Relaxed crystal structures

Ni3PdZn4 (I4/mmm), relaxed in r2SCAN:
{"group": "I4/mmm", "cell": {"a": 5.476, "c": 6.528}, "sites": [["Pd", "2a", 0, 0, 0], ["Ni", "2b", 0, 0, 0.5], ["Ni", "4c", 0, 0.5, 0], ["Zn", "8f", 0.25, 0.25, 0.25]]}

Ni3CuBe4 (Im-3m), relaxed in r2SCAN:
{"group": "Im-3m", "cell": {"a": 5.222}, "sites": [["Cu", "2a", 0, 0, 0], ["Ni", "6b", 0, 0.5, 0.5], ["Be", "8c", 0.25, 0.25, 0.25]]}

Ni3PtZn4 (I4/mmm), relaxed in r2SCAN:
{"group": "I4/mmm", "cell": {"a": 5.451, "c": 6.646}, "sites": [["Pt", "2a", 0, 0, 0], ["Ni", "2b", 0, 0, 0.5], ["Ni", "4c", 0, 0.5, 0], ["Zn", "8f", 0.25, 0.25, 0.25]]}

Ni3CuZn4 (I4/mmm), relaxed in r2SCAN:
{"group": "I4/mmm", "cell": {"a": 5.297, "c": 6.708}, "sites": [["Cu", "2a", 0, 0, 0], ["Ni", "2b", 0, 0, 0.5], ["Ni", "4c", 0, 0.5, 0], ["Zn", "8f", 0.25, 0.25, 0.25]]}

Ni3PtZn4 (Pmmm), relaxed in r2SCAN:
{"group": "Pmmm", "cell": {"a": 3.344, "b": 3.841, "c": 7.659}, "sites": [["Ni", "1a", 0, 0, 0], ["Ni", "2r", 0, 0.5, 0.242], ["Pt", "1c", 0, 0, 0.5], ["Zn", "1f", 0.5, 0.5, 0], ["Zn", "1h", 0.5, 0.5, 0.5], ["Zn", "2s", 0.5, 0, 0.2382]]}

Ni3PtZn4 (P4/mmm), relaxed in r2SCAN:
{"group": "P4/mmm", "cell": {"a": 2.773, "c": 12.732}, "sites": [["Ni", "1a", 0, 0, 0], ["Ni", "2g", 0, 0, 0.2371], ["Pt", "1b", 0, 0, 0.5], ["Zn", "2h", 0.5, 0.5, 0.1191], ["Zn", "2h", 0.5, 0.5, 0.359]]}

Ni3IrZn4 (P4/mmm), relaxed in r2SCAN:
{"group": "P4/mmm", "cell": {"a": 2.932, "c": 11.244}, "sites": [["Ni", "1a", 0, 0, 0], ["Ni", "2g", 0, 0, 0.2408], ["Ir", "1b", 0, 0, 0.5], ["Zn", "2h", 0.5, 0.5, 0.1212], ["Zn", "2h", 0.5, 0.5, 0.3636]]}

Ni3PtZn4 (Pmmm), relaxed in r2SCAN:
{"group": "Pmmm", "cell": {"a": 10.935, "b": 2.758, "c": 3.251}, "sites": [["Ni", "1a", 0, 0, 0], ["Ni", "2i", 0.2403, 0, 0], ["Pt", "1b", 0.5, 0, 0], ["Zn", "2l", 0.1204, 0.5, 0.5], ["Zn", "2l", 0.3608, 0.5, 0.5]]}

Ni3PdZn4 (P4/mmm), relaxed in r2SCAN:
{"group": "P4/mmm", "cell": {"a": 2.768, "c": 12.707}, "sites": [["Ni", "1a", 0, 0, 0], ["Ni", "2g", 0, 0, 0.2394], ["Pd", "1b", 0, 0, 0.5], ["Zn", "2h", 0.5, 0.5, 0.1199], ["Zn", "2h", 0.5, 0.5, 0.3607]]}

Ni3PtZn4 (P4/mmm), relaxed in r2SCAN:
{"group": "P4/mmm", "cell": {"a": 3.86, "c": 6.587}, "sites": [["Ni", "1a", 0, 0, 0], ["Ni", "1b", 0, 0, 0.5], ["Ni", "1c", 0.5, 0.5, 0], ["Pt", "1d", 0.5, 0.5, 0.5], ["Zn", "4i", 0, 0.5, 0.2383]]}
